Relaxed point defects in SnWO4 (Pnna)

Each is one defect in a periodic cell, named by the atoms that it adds and removes. Nearby atoms may have rearranged, and its site needn't be the most stable one. Unless it was free, the lattice is the bulk crystal's, which may come from another functional.

One interstitial Si atom (O64SiSn16W16, charge +2), loosely relaxed in r2SCAN:
97
Lattice="11.2598 0 0 5.6299 0 -10.032 0 11.7166 0" pbc="T T T"
O 12.039 8.264 -10.025
O 16.294 3.445 -9.901
O 7.452 3.461 -9.845
O 9.021 1.222 -9.546
O 14.605 1.2 -9.528
O 10.723 10.488 -9.528
O 16.432 10.489 -9.418
Si 6.202 2.584 -8.939
Sn 12.628 11.709 -8.942
W 9.31 2.917 -8.795
W 14.539 2.944 -8.786
W 10.352 8.778 -8.8
W 16 8.761 -8.766
Sn 7.219 11.418 -8.809
Sn 7.115 5.889 -8.635
Sn 12.622 5.903 -8.609
O 5.101 7.065 -8.064
O 10.727 7.065 -8.061
O 8.962 4.616 -8.006
O 14.655 4.645 -8.018
O 7.439 2.347 -7.745
O 5.031 2.366 -7.734
O 9.17 9.296 -7.552
O 10.451 2.388 -7.5
O 13.323 2.38 -7.54
O 6.375 9.252 -7.474
O 11.978 9.321 -7.498
O 14.809 9.307 -7.533
O 6.19 4.643 -7.073
O 11.826 4.622 -7.036
O 7.941 7.036 -6.958
O 13.543 7.073 -7.005
Sn 4.248 5.863 -6.47
Sn 9.838 5.845 -6.44
W 13.177 8.776 -6.287
W 7.568 8.739 -6.227
W 6.358 2.982 -6.139
W 11.967 2.961 -6.146
Sn 4.188 11.674 -6.114
Sn 9.839 11.702 -6.115
O 6.231 1.212 -5.555
O 11.834 1.162 -5.593
O 7.932 10.449 -5.502
O 13.571 10.472 -5.521
O 7.773 3.431 -5.092
O 10.584 3.441 -4.967
O 13.357 3.414 -5.014
O 4.921 3.465 -5.045
O 3.571 8.215 -5.008
O 6.41 8.197 -4.958
O 9.225 8.211 -5.021
O 12.047 8.216 -4.992
O 10.758 10.471 -4.558
O 3.405 1.185 -4.481
O 9.059 1.177 -4.46
O 5.127 10.465 -4.55
Sn 12.638 11.666 -3.967
Sn 7.038 11.673 -3.941
W 3.574 2.924 -3.782
W 9.172 2.934 -3.767
W 4.735 8.791 -3.777
W 10.374 8.8 -3.77
Sn 12.686 6.025 -3.723
Sn 6.955 5.927 -3.587
O 3.402 4.662 -3.082
O 9.049 4.659 -3.057
O 5.118 7.1 -2.977
O 10.761 7.099 -3.009
O 4.949 2.415 -2.571
O 7.728 2.432 -2.521
O 10.595 2.379 -2.481
O 3.574 9.362 -2.533
O 6.382 9.368 -2.491
O 9.194 9.352 -2.538
O 12.013 9.366 -2.533
O 2.137 2.386 -2.432
O 11.941 4.69 -2.051
O 2.293 7.118 -2.079
O 6.184 4.692 -1.959
O 7.926 7.108 -2.021
W 11.991 3.015 -1.493
W 6.361 2.905 -1.382
Sn 4.185 5.865 -1.434
Sn 9.738 5.977 -1.436
W 1.925 8.795 -1.295
W 7.554 8.826 -1.255
Sn 4.218 -0.001 -1.109
Sn 9.893 11.664 -0.963
O 2.316 10.508 -0.565
O 6.199 1.246 -0.507
O 7.96 10.512 -0.51
O 0.604 1.317 -0.025
O 4.849 3.482 -0.007
O 7.727 3.511 -0.031
O 3.57 8.24 -0.037
O 0.769 8.269 -0.031
O 9.229 8.257 -0.037

One interstitial Si atom (O64SiSn16W16, charge +4), loosely relaxed in r2SCAN:
97
Lattice="11.2598 0 0 5.6299 0 -10.032 0 11.7166 0" pbc="T T T"
O 7.665 3.357 -9.952
O 10.514 3.439 -9.986
O 13.383 3.497 -10.029
O 16.3 10.458 -9.666
O 10.745 10.453 -9.553
O 8.946 1.145 -9.456
O 14.644 1.223 -9.506
Sn 12.702 0.023 -8.997
Sn 6.873 11.67 -9.019
W 10.361 8.73 -8.824
W 15.971 8.81 -8.821
W 9.407 2.838 -8.73
W 14.997 2.914 -8.743
Sn 12.695 5.849 -8.66
Sn 6.994 5.991 -8.688
O 14.67 4.634 -8.053
O 10.717 7.038 -8.077
O 5.101 7.086 -8.089
O 8.944 4.433 -7.91
O 9.195 9.327 -7.588
O 14.803 9.341 -7.577
O 6.338 9.394 -7.614
O 10.614 2.248 -7.533
O 4.978 2.381 -7.546
O 13.41 2.409 -7.501
O 11.983 9.323 -7.518
O 7.734 1.948 -7.06
O 11.803 4.619 -7.055
O 6.246 4.657 -7.088
O 13.557 7.074 -7.024
O 7.78 7.201 -7.026
Sn 9.928 5.754 -6.463
Sn 4.142 5.972 -6.468
W 7.554 8.885 -6.377
W 12.203 2.943 -6.262
W 13.17 8.79 -6.28
Sn 10.529 11.536 -6.347
W 6.316 3.151 -6.11
Sn 4.191 11.674 -6.078
O 7.842 10.903 -5.952
Si 7.732 0.797 -5.831
O 11.907 1.226 -5.468
O 13.537 10.501 -5.544
O 6.237 1.209 -5.275
O 4.867 3.487 -5.058
O 10.497 3.487 -5.119
O 3.599 8.257 -5.052
O 9.146 8.506 -5.069
O 13.334 3.508 -5.004
O 7.628 3.602 -4.969
O 12.014 8.255 -5.029
O 6.421 8.483 -5.038
O 8.904 1.271 -4.773
O 3.385 1.25 -4.527
O 10.85 10.556 -4.468
O 4.999 10.579 -4.364
W 9.34 2.988 -3.818
W 4.728 8.767 -3.757
W 10.351 8.843 -3.777
Sn 12.75 11.684 -3.821
W 3.584 2.871 -3.596
Sn 7.028 5.911 -3.613
Sn 12.67 5.855 -3.623
O 3.412 4.661 -3.051
O 9.058 4.65 -3.084
O 10.675 7.119 -3.091
Sn 6.377 11.638 -3.1
O 5.126 7.101 -3.017
O 10.533 2.372 -2.655
O 2.13 2.383 -2.484
O 4.942 2.386 -2.547
O 7.754 2.406 -2.52
O 3.555 9.298 -2.505
O 11.999 9.333 -2.503
O 6.387 9.391 -2.508
O 9.213 9.377 -2.499
O 6.194 4.648 -1.992
O 11.857 4.606 -2.016
O 2.262 7.067 -2.024
O 7.931 7.093 -2.033
Sn 9.861 5.919 -1.467
Sn 4.238 5.833 -1.418
W 6.601 2.957 -1.253
W 1.906 8.743 -1.283
Sn 9.786 0.027 -1.193
W 0.834 2.949 -1.164
W 7.579 8.766 -1.236
Sn 4.088 11.61 -0.954
O 0.51 1.168 -0.65
O 6.234 1.252 -0.533
O 2.296 10.477 -0.506
O 7.88 10.502 -0.536
O 10.536 3.444 -0.046
O 0.748 8.213 -0.014
O 3.553 8.198 -0.03
O 6.379 8.211 -0.029
O 9.161 8.211 -0.035

One interstitial Si atom (O64SiSn16W16), loosely relaxed in r2SCAN:
97
Lattice="11.2598 0 0 5.6299 0 -10.032 0 11.7166 0" pbc="T T T"
O 10.496 3.501 -10.028
O 16.309 3.454 -9.892
O 7.465 3.467 -9.842
O 9.04 1.247 -9.558
O 14.62 1.211 -9.542
O 10.704 10.54 -9.489
O 16.407 10.538 -9.386
Si 6.217 2.581 -8.937
Sn 12.624 11.679 -8.945
W 9.32 2.921 -8.793
W 14.544 2.939 -8.78
W 16.088 8.745 -8.774
W 10.441 8.781 -8.79
Sn 7.165 11.358 -8.791
Sn 7.122 5.903 -8.628
Sn 12.634 5.916 -8.602
O 5.086 7.013 -8.096
O 10.715 7.018 -8.098
O 8.968 4.615 -7.992
O 14.669 4.628 -7.997
O 7.449 2.347 -7.741
O 5.041 2.354 -7.736
O 9.137 9.259 -7.563
O 14.771 9.259 -7.563
O 10.456 2.385 -7.494
O 13.333 2.369 -7.535
O 6.358 9.226 -7.487
O 11.961 9.269 -7.504
O 6.198 4.63 -7.084
O 11.841 4.609 -7.05
O 13.535 7.009 -6.963
O 7.933 6.988 -6.932
Sn 4.248 5.889 -6.46
Sn 9.84 5.881 -6.442
W 13.27 8.768 -6.295
W 7.661 8.74 -6.233
W 6.36 2.981 -6.133
W 11.966 2.96 -6.138
Sn 4.167 11.65 -6.11
Sn 9.822 11.677 -6.114
O 11.844 1.171 -5.582
O 6.24 1.22 -5.55
O 7.915 10.498 -5.53
O 13.551 10.509 -5.544
O 7.772 3.442 -5.085
O 13.358 3.42 -5.007
O 4.923 3.468 -5.043
O 10.587 3.452 -4.964
O 6.36 8.238 -5.009
O 9.192 8.245 -5.001
O 12.003 8.235 -5.024
O 3.55 8.254 -5.006
O 3.415 1.192 -4.487
O 9.073 1.192 -4.467
O 5.113 10.522 -4.52
O 10.743 10.516 -4.537
Sn 12.623 11.624 -3.957
Sn 7.017 11.63 -3.934
W 3.572 2.924 -3.776
W 9.17 2.934 -3.762
W 4.815 8.796 -3.775
W 10.464 8.805 -3.757
Sn 12.66 6.088 -3.741
Sn 6.958 5.956 -3.589
O 3.421 4.65 -3.069
O 9.056 4.655 -3.043
O 10.754 7.05 -3.032
O 5.106 7.065 -3.001
O 4.952 2.408 -2.563
O 3.532 9.328 -2.563
O 9.163 9.31 -2.559
O 7.732 2.429 -2.515
O 10.597 2.38 -2.477
O 6.363 9.342 -2.507
O 11.987 9.337 -2.529
O 2.141 2.377 -2.429
O 11.953 4.682 -2.056
O 2.276 7.076 -2.054
O 6.196 4.686 -1.966
O 7.913 7.064 -2
W 11.995 3.015 -1.488
W 6.361 2.908 -1.378
Sn 4.172 5.898 -1.437
Sn 9.736 6.003 -1.425
W 2.014 8.791 -1.278
W 7.63 8.826 -1.259
Sn 4.201 11.692 -1.094
Sn 9.889 11.641 -0.967
O 2.287 10.556 -0.581
O 6.207 1.258 -0.49
O 7.94 10.56 -0.543
O 0.708 8.309 -0.064
O 0.615 1.326 -0.029
O 7.734 3.518 -0.024
O 3.523 8.283 -0.021
O 6.345 8.306 -0.048
O 9.175 8.283 -0.021

One interstitial Si atom (O64SiSn16W16, charge -2), loosely relaxed in r2SCAN:
97
Lattice="11.2598 0 0 5.6299 0 -10.032 0 11.7166 0" pbc="T T T"
O 7.464 3.456 -9.867
O 16.313 3.457 -9.887
O 9.047 1.218 -9.54
O 14.611 1.207 -9.524
O 10.711 10.531 -9.509
O 16.416 10.543 -9.403
Si 6.225 2.585 -8.952
Sn 12.614 11.69 -8.941
W 9.302 2.912 -8.794
W 14.551 2.951 -8.786
W 16.107 8.75 -8.769
W 10.453 8.781 -8.79
Sn 7.169 11.35 -8.783
Sn 7.124 5.897 -8.621
Sn 12.621 5.903 -8.604
O 5.097 7.023 -8.071
O 10.721 7.031 -8.073
O 8.975 4.628 -8.007
O 14.656 4.659 -8.024
O 7.454 2.368 -7.757
O 5.058 2.362 -7.735
O 9.159 9.273 -7.562
O 14.799 9.275 -7.558
O 10.477 2.392 -7.502
O 13.294 2.396 -7.508
O 6.382 9.253 -7.508
O 11.981 9.291 -7.521
O 6.195 4.657 -7.063
O 11.812 4.656 -7.028
O 7.933 7.005 -6.952
O 13.539 7.031 -6.99
Sn 4.235 5.884 -6.465
Sn 9.85 5.847 -6.431
W 13.276 8.78 -6.293
W 11.968 2.958 -6.177
W 7.679 8.748 -6.224
W 6.325 2.985 -6.136
Sn 4.205 11.661 -6.1
Sn 9.858 11.703 -6.101
O 13.557 10.528 -5.563
O 6.233 1.224 -5.522
O 11.806 1.178 -5.54
O 7.91 10.511 -5.545
O 7.763 3.465 -5.06
O 11.996 8.269 -5.051
O 4.905 3.474 -5.017
O 10.543 3.473 -4.96
O 13.319 3.465 -4.975
O 3.541 8.26 -5.008
O 6.353 8.26 -5.03
O 9.18 8.258 -4.999
O 3.394 1.184 -4.525
O 9.03 1.165 -4.497
O 5.104 10.523 -4.496
O 10.74 10.52 -4.513
Sn 12.665 11.674 -3.969
Sn 7.071 11.689 -3.933
W 3.555 2.923 -3.768
W 9.14 2.939 -3.784
W 4.826 8.789 -3.776
W 10.483 8.799 -3.751
Sn 12.751 5.994 -3.726
Sn 7.031 5.89 -3.577
O 10.757 7.039 -3.06
O 3.374 4.675 -3.044
O 9.021 4.68 -3
O 5.108 7.055 -3.025
O 4.929 2.371 -2.565
O 3.529 9.306 -2.555
O 2.129 2.361 -2.46
O 7.725 2.402 -2.53
O 10.556 2.364 -2.493
O 6.364 9.314 -2.493
O 9.163 9.295 -2.549
O 11.986 9.311 -2.516
O 11.94 4.671 -2.097
O 6.169 4.677 -2.005
O 7.923 7.048 -1.972
O 2.276 7.054 -2.027
W 11.975 3.001 -1.511
Sn 4.229 5.863 -1.446
Sn 9.777 5.984 -1.442
W 6.348 2.901 -1.345
W 2.029 8.774 -1.279
W 7.644 8.817 -1.259
Sn 4.21 0.001 -1.101
Sn 9.878 11.656 -0.959
O 2.286 10.537 -0.564
O 6.195 1.213 -0.504
O 7.94 10.552 -0.527
O 0.717 8.295 -0.052
O 0.604 1.325 -0.048
O 4.854 3.487 -0.023
O 7.667 3.502 -0.021
O 3.537 8.274 -0.011
O 6.36 8.292 -0.035
O 9.191 8.288 -0.005

One interstitial Si atom (O64SiSn16W16, charge -1, atomic moments summing to 0.9 μB), loosely relaxed in r2SCAN:
97
Lattice="11.2598 0 0 5.6299 0 -10.032 0 11.7166 0" pbc="T T T"
O 7.462 3.463 -9.851
O 16.311 3.451 -9.887
O 9.034 1.226 -9.553
O 14.612 1.209 -9.536
O 10.705 10.535 -9.494
O 16.411 10.539 -9.39
Si 6.219 2.582 -8.939
Sn 12.626 11.692 -8.942
W 9.308 2.914 -8.792
W 14.548 2.946 -8.783
W 10.443 8.782 -8.789
W 16.097 8.75 -8.774
Sn 7.192 11.375 -8.802
Sn 7.123 5.903 -8.623
Sn 12.628 5.906 -8.601
O 5.089 7.014 -8.094
O 10.712 7.023 -8.091
O 8.971 4.616 -7.996
O 14.658 4.642 -8.005
O 5.051 2.355 -7.729
O 7.453 2.352 -7.75
O 9.138 9.261 -7.564
O 14.774 9.261 -7.568
O 10.461 2.382 -7.502
O 13.305 2.372 -7.521
O 6.357 9.227 -7.484
O 11.962 9.274 -7.504
O 6.198 4.638 -7.079
O 11.821 4.63 -7.043
O 13.534 7.015 -6.969
O 7.931 6.991 -6.934
Sn 4.244 5.888 -6.464
Sn 9.847 5.862 -6.436
W 13.274 8.774 -6.295
W 11.975 2.954 -6.164
W 7.664 8.744 -6.232
W 6.342 2.981 -6.13
Sn 4.185 11.66 -6.105
Sn 9.841 11.693 -6.105
O 11.819 1.166 -5.566
O 13.555 10.516 -5.55
O 6.241 1.214 -5.546
O 7.913 10.497 -5.527
O 7.771 3.446 -5.079
O 13.341 3.439 -4.999
O 4.924 3.468 -5.031
O 10.572 3.453 -4.966
O 6.362 8.241 -5.01
O 9.195 8.248 -5
O 12.007 8.245 -5.028
O 3.553 8.257 -5.01
O 3.411 1.188 -4.503
O 9.057 1.179 -4.472
O 5.115 10.522 -4.513
O 10.747 10.517 -4.529
Sn 12.643 11.649 -3.963
Sn 7.036 11.654 -3.931
W 3.562 2.926 -3.766
W 9.163 2.936 -3.773
W 4.822 8.793 -3.776
W 10.469 8.805 -3.757
Sn 12.683 6.064 -3.738
Sn 6.978 5.927 -3.585
O 3.405 4.661 -3.062
O 9.045 4.664 -3.032
O 10.757 7.048 -3.037
O 5.108 7.062 -3.007
O 4.95 2.391 -2.56
O 3.533 9.32 -2.565
O 9.165 9.308 -2.558
O 7.734 2.421 -2.517
O 10.583 2.375 -2.48
O 6.365 9.334 -2.501
O 11.988 9.33 -2.524
O 2.136 2.375 -2.44
O 11.95 4.685 -2.066
O 6.182 4.687 -1.978
O 2.278 7.071 -2.049
O 7.916 7.06 -1.995
W 11.988 3.017 -1.496
W 6.359 2.908 -1.361
Sn 4.19 5.884 -1.441
Sn 9.743 5.997 -1.433
W 2.021 8.789 -1.281
W 7.636 8.824 -1.256
Sn 4.223 11.711 -1.102
Sn 9.888 11.65 -0.962
O 2.29 10.553 -0.585
O 6.201 1.233 -0.494
O 7.942 10.557 -0.538
O 0.714 8.307 -0.06
O 0.61 1.321 -0.028
O 4.847 3.489 -0.014
O 7.684 3.513 -0.015
O 3.528 8.282 -0.021
O 6.352 8.303 -0.043
O 9.182 8.284 -0.021

One interstitial Si atom (O64SiSn16W16, charge +1, atomic moments summing to 0.9 μB), loosely relaxed in r2SCAN:
97
Lattice="11.2598 0 0 5.6299 0 -10.032 0 11.7166 0" pbc="T T T"
O 16.302 3.444 -9.899
O 7.458 3.459 -9.845
O 9.026 1.225 -9.545
O 14.613 1.203 -9.529
O 10.719 10.512 -9.509
O 16.426 10.51 -9.403
Si 6.209 2.579 -8.938
Sn 12.628 11.692 -8.941
W 9.315 2.917 -8.791
W 14.542 2.941 -8.779
W 10.391 8.78 -8.794
W 16.042 8.757 -8.771
Sn 7.211 11.399 -8.803
Sn 7.109 5.903 -8.63
Sn 12.626 5.911 -8.604
O 5.096 7.036 -8.084
O 10.72 7.042 -8.079
O 8.967 4.61 -7.997
O 14.664 4.636 -8.008
O 7.443 2.345 -7.743
O 5.037 2.361 -7.734
O 9.135 9.278 -7.573
O 14.77 9.283 -7.569
O 10.455 2.383 -7.497
O 13.329 2.375 -7.533
O 6.349 9.233 -7.468
O 11.958 9.293 -7.495
O 6.196 4.637 -7.077
O 11.833 4.615 -7.042
O 13.541 7.039 -6.983
O 7.938 7.011 -6.945
Sn 4.245 5.881 -6.465
Sn 9.836 5.865 -6.44
W 13.221 8.774 -6.294
W 7.609 8.742 -6.233
W 6.358 2.984 -6.135
W 11.967 2.961 -6.14
Sn 4.185 11.664 -6.11
Sn 9.838 11.692 -6.11
O 6.236 1.217 -5.552
O 11.837 1.166 -5.585
O 7.925 10.472 -5.515
O 13.564 10.49 -5.534
O 7.771 3.436 -5.087
O 10.584 3.447 -4.965
O 13.356 3.417 -5.007
O 4.921 3.466 -5.043
O 3.567 8.238 -5.012
O 6.383 8.213 -4.985
O 9.211 8.23 -5.012
O 12.024 8.224 -5.014
O 3.411 1.188 -4.486
O 9.066 1.185 -4.464
O 5.127 10.495 -4.535
O 10.758 10.494 -4.545
Sn 12.638 11.646 -3.961
Sn 7.031 11.655 -3.937
W 3.573 2.925 -3.777
W 9.17 2.935 -3.763
W 4.774 8.794 -3.778
W 10.415 8.803 -3.766
Sn 12.673 6.064 -3.733
Sn 6.955 5.942 -3.587
O 3.414 4.655 -3.074
O 9.052 4.658 -3.05
O 5.112 7.085 -2.985
O 10.762 7.077 -3.019
O 4.951 2.41 -2.567
O 3.548 9.349 -2.562
O 9.176 9.335 -2.557
O 7.732 2.431 -2.515
O 10.597 2.381 -2.478
O 6.376 9.354 -2.496
O 12.003 9.35 -2.529
O 2.14 2.381 -2.43
O 11.951 4.689 -2.057
O 2.291 7.096 -2.068
O 6.191 4.688 -1.959
O 7.923 7.087 -2.015
W 11.994 3.021 -1.491
W 6.361 2.907 -1.379
Sn 4.174 5.887 -1.432
Sn 9.736 5.997 -1.428
W 1.966 8.794 -1.287
W 7.59 8.826 -1.254
Sn 4.219 11.709 -1.101
Sn 9.897 11.657 -0.959
O 2.308 10.53 -0.574
O 6.203 1.249 -0.498
O 7.952 10.533 -0.521
O 0.734 8.286 -0.056
O 0.609 1.313 -0.021
O 4.853 3.485 -0.002
O 7.728 3.51 -0.024
O 3.548 8.261 -0.033
O 6.371 8.279 -0.029
O 9.203 8.266 -0.035

One interstitial Si atom (O64SiSn16W16, charge +3, atomic moments summing to 0.9 μB), loosely relaxed in r2SCAN:
97
Lattice="11.2598 0 0 5.6299 0 -10.032 0 11.7166 0" pbc="T T T"
O 10.52 3.422 -9.966
O 16.209 3.428 -10.012
O 13.379 3.461 -10.017
O 7.68 3.324 -9.917
O 16.3 10.448 -9.681
O 10.751 10.448 -9.568
O 14.656 1.203 -9.481
O 8.972 1.116 -9.434
Sn 12.692 0.012 -8.998
Sn 6.863 11.671 -9.03
W 10.369 8.728 -8.834
W 15.967 8.798 -8.837
W 9.368 2.839 -8.734
W 14.939 2.918 -8.735
Sn 12.699 5.834 -8.667
Sn 7.026 5.942 -8.678
O 14.654 4.66 -8.061
O 10.718 7.038 -8.079
O 5.105 7.088 -8.094
O 8.944 4.463 -7.91
O 9.203 9.326 -7.6
O 14.806 9.341 -7.588
O 6.345 9.392 -7.63
O 10.604 2.276 -7.516
O 4.985 2.409 -7.5
O 11.993 9.32 -7.54
O 13.44 2.414 -7.438
O 7.751 1.941 -7.078
O 6.244 4.698 -7.056
O 11.818 4.633 -7.039
O 13.554 7.079 -7.038
O 7.793 7.204 -7.032
Sn 9.935 5.753 -6.458
Sn 4.145 5.974 -6.478
W 7.558 8.889 -6.39
W 13.172 8.79 -6.291
Sn 10.531 11.556 -6.341
W 12.174 2.946 -6.243
W 6.272 3.144 -6.136
Sn 4.174 11.694 -6.102
O 7.85 10.903 -5.974
Si 7.748 0.803 -5.849
O 13.53 10.507 -5.559
O 11.905 1.217 -5.454
O 6.252 1.192 -5.276
O 10.517 3.495 -5.083
O 3.596 8.263 -5.064
O 6.421 8.488 -5.053
O 9.147 8.513 -5.071
O 4.891 3.503 -5.019
O 13.326 3.491 -4.96
O 7.64 3.56 -4.984
O 12.007 8.261 -5.047
O 8.922 1.253 -4.78
O 3.404 1.24 -4.517
O 10.852 10.559 -4.466
O 4.989 10.584 -4.388
W 9.304 2.993 -3.821
W 4.73 8.773 -3.768
W 10.353 8.845 -3.778
Sn 12.759 11.685 -3.817
W 3.553 2.877 -3.592
Sn 12.689 5.82 -3.617
Sn 7.032 5.877 -3.625
Sn 6.334 11.708 -3.151
O 9.033 4.672 -3.099
O 10.67 7.125 -3.091
O 3.414 4.679 -3.046
O 5.119 7.109 -3.026
O 10.518 2.408 -2.633
O 4.968 2.392 -2.54
O 7.767 2.409 -2.499
O 3.554 9.303 -2.52
O 12.005 9.332 -2.515
O 6.381 9.396 -2.52
O 9.213 9.382 -2.501
O 2.169 2.385 -2.427
O 7.93 7.1 -2.056
O 11.866 4.617 -1.999
O 6.205 4.663 -1.972
O 2.272 7.068 -2.03
Sn 9.86 5.913 -1.477
Sn 4.243 5.838 -1.421
W 6.562 2.945 -1.259
W 1.908 8.741 -1.287
W 7.568 8.771 -1.261
Sn 9.773 0.041 -1.192
W 0.794 2.941 -1.148
Sn 4.093 11.627 -0.959
O 0.5 1.14 -0.669
O 6.232 1.226 -0.536
O 2.298 10.47 -0.509
O 7.881 10.488 -0.525
O 6.374 8.2 -0.05
O 0.742 8.207 -0.031
O 3.556 8.198 -0.038
O 9.157 8.198 -0.043
